Relaxed structures: Fm-3m SrTe(100) on P-6m2 GaSe(0001)

5 cells of SrTe(100) on 9 of GaSe(0001), with [001] along [1-100]; the film is strained by +1.3% and −2.5% in the plane and +0.4% along its normal. The learned potential PET-MAD placed the film on the substrate, for up to three pairs of terminations. DFT then relaxed up to 6 Å on each side of the interface, with the rest of the substrate held and the rest of the film rigid, and the same atoms of each slab alone.

The interface (72 Ga, 72 Se, 30 Sr and 30 Te atoms), relaxed in r2SCAN+rVV10:
204
Lattice="0 6.5122 0 -16.9191 -3.2561 0 0 0 64" pbc="T T F"
Se -15.04 0.003 7.511
Se -11.28 0.003 7.511
Se -7.521 0.003 7.511
Se -3.761 0.003 7.511
Se -0.001 0.003 7.511
Se -13.16 3.259 7.511
Se -9.4 3.259 7.511
Se -5.641 3.259 7.511
Se -1.881 3.259 7.511
Ga -13.161 -1.083 8.672
Ga -9.402 -1.083 8.672
Ga -5.642 -1.083 8.672
Ga -15.041 2.173 8.672
Ga -11.281 2.173 8.672
Ga -7.522 2.173 8.672
Ga -3.762 2.173 8.672
Ga -0.002 2.173 8.672
Ga -1.882 5.429 8.672
Ga -13.158 -1.086 11.113
Ga -9.398 -1.085 11.113
Ga -5.639 -1.085 11.113
Ga -15.038 2.171 11.113
Ga -11.278 2.171 11.113
Ga -7.519 2.171 11.113
Ga -3.759 2.171 11.113
Ga 0.001 2.171 11.113
Ga -1.879 5.427 11.113
Se -15.039 0 12.274
Se -11.279 0 12.274
Se -7.52 0 12.274
Se -3.76 0 12.274
Se 0 0 12.274
Se -13.159 3.256 12.274
Se -9.399 3.256 12.274
Se -5.64 3.256 12.274
Se -1.88 3.256 12.274
Se -15.039 -2.171 15.541
Se -11.279 -2.171 15.541
Se -13.159 1.085 15.541
Se -9.399 1.085 15.541
Se -5.64 1.085 15.541
Se -1.88 1.085 15.541
Se -7.52 4.341 15.541
Se -3.76 4.341 15.541
Se 0 4.341 15.541
Ga -15.039 0 16.699
Ga -11.279 0 16.699
Ga -7.52 0 16.699
Ga -3.76 0 16.699
Ga 0 0 16.699
Ga -13.159 3.256 16.699
Ga -9.399 3.256 16.699
Ga -5.64 3.256 16.699
Ga -1.88 3.256 16.699
Ga -15.039 0 19.131
Ga -11.279 0 19.131
Ga -7.52 0 19.131
Ga -3.76 0 19.131
Ga 0 0 19.131
Ga -13.159 3.256 19.131
Ga -9.399 3.256 19.131
Ga -5.64 3.256 19.131
Ga -1.88 3.256 19.131
Se -15.039 -2.171 20.289
Se -11.279 -2.171 20.289
Se -13.159 1.085 20.289
Se -9.399 1.085 20.289
Se -5.64 1.085 20.289
Se -1.88 1.085 20.289
Se -7.52 4.341 20.289
Se -3.76 4.341 20.289
Se 0 4.341 20.289
Se -15.039 0 23.556
Se -11.279 0 23.556
Se -7.52 0 23.556
Se -3.76 0 23.556
Se 0 0 23.556
Se -13.159 3.256 23.556
Se -9.399 3.256 23.556
Se -5.64 3.256 23.556
Se -1.88 3.256 23.556
Ga -13.159 -1.085 24.713
Ga -9.399 -1.085 24.713
Ga -5.64 -1.085 24.713
Ga -15.039 2.171 24.713
Ga -11.279 2.171 24.713
Ga -7.52 2.171 24.713
Ga -3.76 2.171 24.713
Ga 0 2.171 24.713
Ga -1.88 5.427 24.713
Ga -13.159 -1.085 27.145
Ga -9.399 -1.085 27.145
Ga -5.64 -1.085 27.145
Ga -15.039 2.171 27.145
Ga -11.279 2.171 27.145
Ga -7.52 2.171 27.145
Ga -3.76 2.171 27.145
Ga 0 2.171 27.145
Ga -1.88 5.427 27.145
Se -15.039 0 28.302
Se -11.279 0 28.302
Se -7.52 0 28.302
Se -3.76 0 28.302
Se 0 0 28.302
Se -13.159 3.256 28.302
Se -9.399 3.256 28.302
Se -5.64 3.256 28.302
Se -1.88 3.256 28.302
Se -15.039 -2.171 31.569
Se -11.279 -2.171 31.569
Se -13.159 1.085 31.569
Se -9.399 1.085 31.569
Se -5.64 1.085 31.569
Se -1.88 1.085 31.569
Se -7.52 4.341 31.569
Se -3.76 4.341 31.569
Se 0 4.341 31.569
Ga -15.041 0.004 32.716
Ga -11.277 -0.005 32.734
Ga -7.52 0.008 32.71
Ga -3.76 -0.007 32.737
Ga 0 0.008 32.71
Ga -13.162 3.251 32.734
Ga -9.398 3.26 32.716
Ga -5.643 3.254 32.726
Ga -1.877 3.254 32.727
Ga -15.04 0.004 35.141
Ga -7.518 0.018 35.129
Ga 0 0.017 35.13
Ga -9.399 3.26 35.14
Ga -11.271 -0.009 35.175
Ga -3.759 -0.008 35.181
Ga -13.169 3.247 35.175
Ga -5.647 3.249 35.161
Ga -1.871 3.248 35.161
Se -15.048 -2.153 36.316
Se -16.914 1.119 36.3
Se -13.16 1.058 36.326
Se -9.392 1.103 36.314
Se -5.644 1.078 36.327
Se -1.874 1.077 36.328
Se -11.28 4.314 36.326
Se -3.759 4.306 36.323
Se -7.524 4.376 36.298
Sr -7.148 -0.455 39.843
Sr -13.916 -0.427 39.843
Te -10.535 -0.428 39.777
Te -3.766 -0.407 39.777
Te -13.916 2.828 39.776
Sr -10.535 2.829 39.843
Te -7.148 2.794 39.778
Sr -3.766 2.846 39.845
Te -0.384 2.795 39.776
Sr -0.384 6.057 39.843
Te -13.918 -0.433 43.132
Sr -10.534 -0.433 43.114
Te -7.15 -0.442 43.131
Sr -3.766 -0.427 43.114
Sr -13.918 2.823 43.114
Te -10.534 2.824 43.132
Sr -7.15 2.814 43.115
Te -3.766 2.829 43.133
Sr -0.383 2.814 43.114
Te -0.382 6.07 43.131
Sr -13.918 -0.435 46.462
Te -10.534 -0.435 46.462
Sr -7.15 -0.435 46.462
Te -3.767 -0.435 46.462
Te -13.918 2.821 46.462
Sr -10.534 2.821 46.462
Te -7.15 2.821 46.462
Sr -3.767 2.821 46.462
Te -0.383 2.821 46.462
Sr -0.383 6.077 46.462
Te -13.918 -0.435 49.816
Sr -10.534 -0.435 49.816
Te -7.15 -0.435 49.816
Sr -3.767 -0.435 49.816
Sr -13.918 2.821 49.816
Te -10.534 2.821 49.816
Sr -7.15 2.821 49.816
Te -3.767 2.821 49.816
Sr -0.383 2.821 49.816
Te -0.383 6.077 49.816
Te -10.53 -0.43 53.126
Te -3.762 -0.43 53.126
Te -13.914 2.827 53.126
Te -7.146 2.826 53.126
Te -0.378 2.826 53.126
Sr -13.91 -0.432 53.171
Sr -7.142 -0.432 53.171
Sr -10.526 2.824 53.171
Sr -3.759 2.824 53.171
Sr -0.375 6.08 53.171
Sr -10.53 -0.431 56.387
Sr -3.762 -0.431 56.387
Sr -13.914 2.825 56.387
Sr -7.146 2.825 56.387
Sr -0.379 2.825 56.387
Te -13.914 -0.429 56.519
Te -7.146 -0.429 56.519
Te -10.53 2.827 56.519
Te -3.763 2.827 56.519
Te -0.379 6.083 56.519

The strained slab of Fm-3m SrTe(100) alone (30 Sr and 30 Te atoms), relaxed in r2SCAN+rVV10:
60
Lattice="0 6.5122 0 -16.9191 -3.2561 0 0 0 30.24" pbc="T T F"
Te -10.533 -0.428 6.741
Te -3.766 -0.428 6.741
Te -13.917 2.828 6.741
Te -7.149 2.828 6.741
Te -0.382 2.828 6.741
Sr -13.917 -0.43 6.872
Sr -7.149 -0.43 6.872
Sr -10.533 2.826 6.872
Sr -3.765 2.826 6.872
Sr -0.382 6.082 6.872
Te -13.917 -0.43 10.132
Sr -10.534 -0.432 10.088
Te -7.15 -0.43 10.132
Sr -3.766 -0.432 10.088
Sr -13.918 2.824 10.088
Te -10.534 2.826 10.132
Sr -7.15 2.824 10.088
Te -3.766 2.826 10.132
Sr -0.382 2.824 10.088
Te -0.382 6.082 10.132
Sr -13.92 -0.434 13.442
Te -10.537 -0.434 13.442
Sr -7.153 -0.434 13.442
Te -3.769 -0.434 13.442
Te -13.92 2.822 13.442
Sr -10.537 2.822 13.442
Te -7.153 2.822 13.442
Sr -3.769 2.822 13.442
Te -0.385 2.822 13.442
Sr -0.385 6.078 13.442
Te -13.92 -0.434 16.796
Sr -10.537 -0.434 16.796
Te -7.153 -0.434 16.796
Sr -3.769 -0.434 16.796
Sr -13.92 2.822 16.796
Te -10.537 2.822 16.796
Sr -7.153 2.822 16.796
Te -3.769 2.822 16.796
Sr -0.385 2.822 16.796
Te -0.385 6.078 16.796
Te -10.532 -0.428 20.107
Te -3.765 -0.428 20.107
Te -13.916 2.828 20.107
Te -7.149 2.828 20.107
Te -0.381 2.828 20.107
Sr -13.913 -0.431 20.152
Sr -7.145 -0.431 20.152
Sr -10.529 2.826 20.152
Sr -3.761 2.825 20.152
Sr -0.377 6.082 20.152
Sr -10.532 -0.43 23.368
Sr -3.765 -0.43 23.368
Sr -13.916 2.826 23.368
Sr -7.149 2.826 23.368
Sr -0.381 2.826 23.368
Te -13.917 -0.428 23.499
Te -7.149 -0.428 23.499
Te -10.533 2.829 23.499
Te -3.765 2.829 23.499
Te -0.381 6.085 23.499

The interface (72 Ga, 72 Se, 30 Sr and 30 Te atoms), relaxed in r2SCAN+rVV10:
204
Lattice="0 6.5122 0 -16.9191 -3.2561 0 0 0 64" pbc="T T F"
Se -15.04 -2.167 7.509
Se -11.281 -2.167 7.509
Se -13.161 1.089 7.509
Se -9.401 1.089 7.509
Se -5.641 1.089 7.509
Se -1.881 1.089 7.509
Se -7.521 4.345 7.509
Se -3.761 4.345 7.509
Se -0.001 4.345 7.509
Ga -15.042 0.003 8.671
Ga -11.282 0.003 8.671
Ga -7.522 0.003 8.671
Ga -3.762 0.003 8.671
Ga -0.002 0.003 8.671
Ga -13.162 3.259 8.671
Ga -9.402 3.259 8.671
Ga -5.642 3.259 8.671
Ga -1.882 3.259 8.671
Ga -15.038 0 11.111
Ga -11.278 0 11.111
Ga -7.519 0 11.111
Ga -3.759 0 11.111
Ga 0.001 0 11.111
Ga -13.158 3.256 11.111
Ga -9.399 3.256 11.111
Ga -5.639 3.256 11.111
Ga -1.879 3.256 11.111
Se -15.039 -2.171 12.272
Se -11.279 -2.171 12.272
Se -13.159 1.085 12.272
Se -9.399 1.085 12.272
Se -5.64 1.085 12.272
Se -1.88 1.085 12.272
Se -7.52 4.341 12.272
Se -3.76 4.341 12.272
Se 0 4.341 12.272
Se -15.039 0 15.539
Se -11.279 0 15.539
Se -7.52 0 15.539
Se -3.76 0 15.539
Se 0 0 15.539
Se -13.159 3.256 15.539
Se -9.399 3.256 15.539
Se -5.64 3.256 15.539
Se -1.88 3.256 15.539
Ga -13.159 -1.085 16.697
Ga -9.399 -1.085 16.697
Ga -5.64 -1.085 16.697
Ga -15.039 2.171 16.697
Ga -11.279 2.171 16.697
Ga -7.52 2.171 16.697
Ga -3.76 2.171 16.697
Ga 0 2.171 16.697
Ga -1.88 5.427 16.697
Ga -13.159 -1.085 19.128
Ga -9.399 -1.085 19.128
Ga -5.64 -1.085 19.128
Ga -15.039 2.171 19.128
Ga -11.279 2.171 19.128
Ga -7.52 2.171 19.128
Ga -3.76 2.171 19.128
Ga 0 2.171 19.128
Ga -1.88 5.427 19.128
Se -15.039 0 20.285
Se -11.279 0 20.285
Se -7.52 0 20.285
Se -3.76 0 20.285
Se 0 0 20.285
Se -13.159 3.256 20.285
Se -9.399 3.256 20.285
Se -5.64 3.256 20.285
Se -1.88 3.256 20.285
Se -15.039 -2.171 23.552
Se -11.279 -2.171 23.552
Se -13.159 1.085 23.552
Se -9.399 1.085 23.552
Se -5.64 1.085 23.552
Se -1.88 1.085 23.552
Se -7.52 4.341 23.552
Se -3.76 4.341 23.552
Se 0 4.341 23.552
Ga -15.039 0 24.71
Ga -11.279 0 24.71
Ga -7.52 0 24.71
Ga -3.76 0 24.71
Ga 0 0 24.71
Ga -13.159 3.256 24.71
Ga -9.399 3.256 24.71
Ga -5.64 3.256 24.71
Ga -1.88 3.256 24.71
Ga -15.039 0 27.142
Ga -11.279 0 27.142
Ga -7.52 0 27.142
Ga -3.76 0 27.142
Ga 0 0 27.142
Ga -13.159 3.256 27.142
Ga -9.399 3.256 27.142
Ga -5.64 3.256 27.142
Ga -1.88 3.256 27.142
Se -15.039 -2.171 28.3
Se -11.279 -2.171 28.3
Se -13.159 1.085 28.3
Se -9.399 1.085 28.3
Se -5.64 1.085 28.3
Se -1.88 1.085 28.3
Se -7.52 4.341 28.3
Se -3.76 4.341 28.3
Se 0 4.341 28.3
Se -15.039 0 31.567
Se -11.279 0 31.567
Se -7.52 0 31.567
Se -3.76 0 31.567
Se 0 0 31.567
Se -13.159 3.256 31.567
Se -9.399 3.256 31.567
Se -5.64 3.256 31.567
Se -1.88 3.256 31.567
Ga -13.157 -1.086 32.721
Ga -9.401 -1.083 32.715
Ga -15.039 2.164 32.734
Ga -11.279 2.179 32.706
Ga -7.522 2.165 32.733
Ga -3.759 2.175 32.711
Ga -0.003 2.168 32.725
Ga -5.637 5.422 32.73
Ga -1.88 5.434 32.707
Ga -9.402 -1.085 35.141
Ga -11.279 2.19 35.123
Ga -3.76 2.177 35.134
Ga -1.88 5.442 35.126
Ga -13.151 -1.09 35.153
Ga -15.037 2.165 35.179
Ga -7.527 2.162 35.176
Ga -0.011 2.163 35.162
Ga -5.63 5.417 35.171
Se -15.039 -0.035 36.32
Se -11.275 0.037 36.294
Se -7.521 -0.031 36.323
Se -3.751 0.022 36.309
Se -5.636 3.232 36.325
Se -13.15 3.255 36.322
Se -9.409 3.269 36.316
Se -1.889 3.289 36.299
Se -0.008 6.501 36.324
Sr -14.88 -1.479 39.846
Te -11.496 -1.534 39.775
Sr -8.11 -1.49 39.844
Sr -11.496 1.729 39.844
Te -1.342 1.731 39.776
Te -14.879 1.779 39.776
Te -8.11 1.766 39.776
Sr -4.73 1.754 39.844
Te -4.729 5.007 39.776
Sr -1.342 4.993 39.843
Te -14.879 -1.495 43.132
Sr -11.495 -1.511 43.115
Te -8.111 -1.499 43.132
Te -11.495 1.745 43.131
Sr -1.343 1.748 43.115
Sr -14.879 1.76 43.114
Sr -8.111 1.757 43.115
Te -4.727 1.753 43.131
Sr -4.728 5.009 43.115
Te -1.344 5.003 43.131
Sr -14.879 -1.503 46.462
Te -11.495 -1.503 46.462
Sr -8.111 -1.503 46.462
Te -14.879 1.753 46.462
Sr -11.495 1.753 46.462
Te -8.111 1.753 46.462
Sr -4.727 1.753 46.462
Te -1.343 1.753 46.462
Te -4.727 5.009 46.462
Sr -1.343 5.009 46.462
Te -14.879 -1.503 49.816
Sr -11.495 -1.503 49.816
Te -8.111 -1.503 49.816
Sr -14.879 1.753 49.816
Te -11.495 1.753 49.816
Sr -8.111 1.753 49.816
Te -4.727 1.753 49.816
Sr -1.343 1.753 49.816
Sr -4.727 5.009 49.816
Te -1.343 5.009 49.816
Te -11.491 -1.497 53.127
Te -14.874 1.759 53.127
Te -8.107 1.759 53.127
Te -1.339 1.759 53.127
Te -4.723 5.015 53.127
Sr -14.871 -1.5 53.171
Sr -8.103 -1.5 53.171
Sr -11.487 1.756 53.171
Sr -4.719 1.756 53.171
Sr -1.335 5.012 53.171
Sr -11.491 -1.499 56.388
Sr -14.874 1.757 56.388
Sr -8.107 1.757 56.388
Sr -1.339 1.757 56.388
Sr -4.723 5.013 56.388
Te -14.875 -1.497 56.519
Te -8.107 -1.497 56.519
Te -11.491 1.759 56.519
Te -4.723 1.759 56.519
Te -1.339 5.015 56.519
